Relaxed surfaces of HfCl2 (P63/mmc)

Miller indices refer to the conventional cell with roughly a = 3.3 Å, c = 12.7 Å. A slab's termination, or an adsorbate's site, needn't be the most stable one. Unless it was free, the lattice is the bulk crystal's, which may come from another functional.

A (0001) slab (4 Cl and 2 Hf atoms), relaxed in r2SCAN+rVV10:
6
Lattice="3.2935 0 0 -1.6468 2.8523 0 0 0 24.8031" pbc="T T F"
Cl 0 1.902 7.397
Hf 1.647 0.951 9.13
Cl 0 1.902 10.861
Cl 1.647 0.951 13.942
Hf 0 1.902 15.673
Cl 1.647 0.951 17.406

A (0001) slab (8 Cl and 4 Hf atoms), relaxed in r2SCAN+rVV10 with the first 6 atoms held:
12
Lattice="3.2935 0 0 -1.6468 2.8523 0 0 0 37.5452" pbc="T T F"
Cl 1.647 0.951 13.871
Hf 0 1.902 15.587
Cl 1.647 0.951 17.303
Cl 0 1.902 20.242
Hf 1.647 0.951 21.958
Cl 0 1.902 23.674
Cl 0 1.902 7.333
Hf 1.647 0.951 9.066
Cl 0 1.902 10.797
Cl 1.647 0.951 26.748
Hf 0 1.902 28.479
Cl 1.647 0.951 30.212
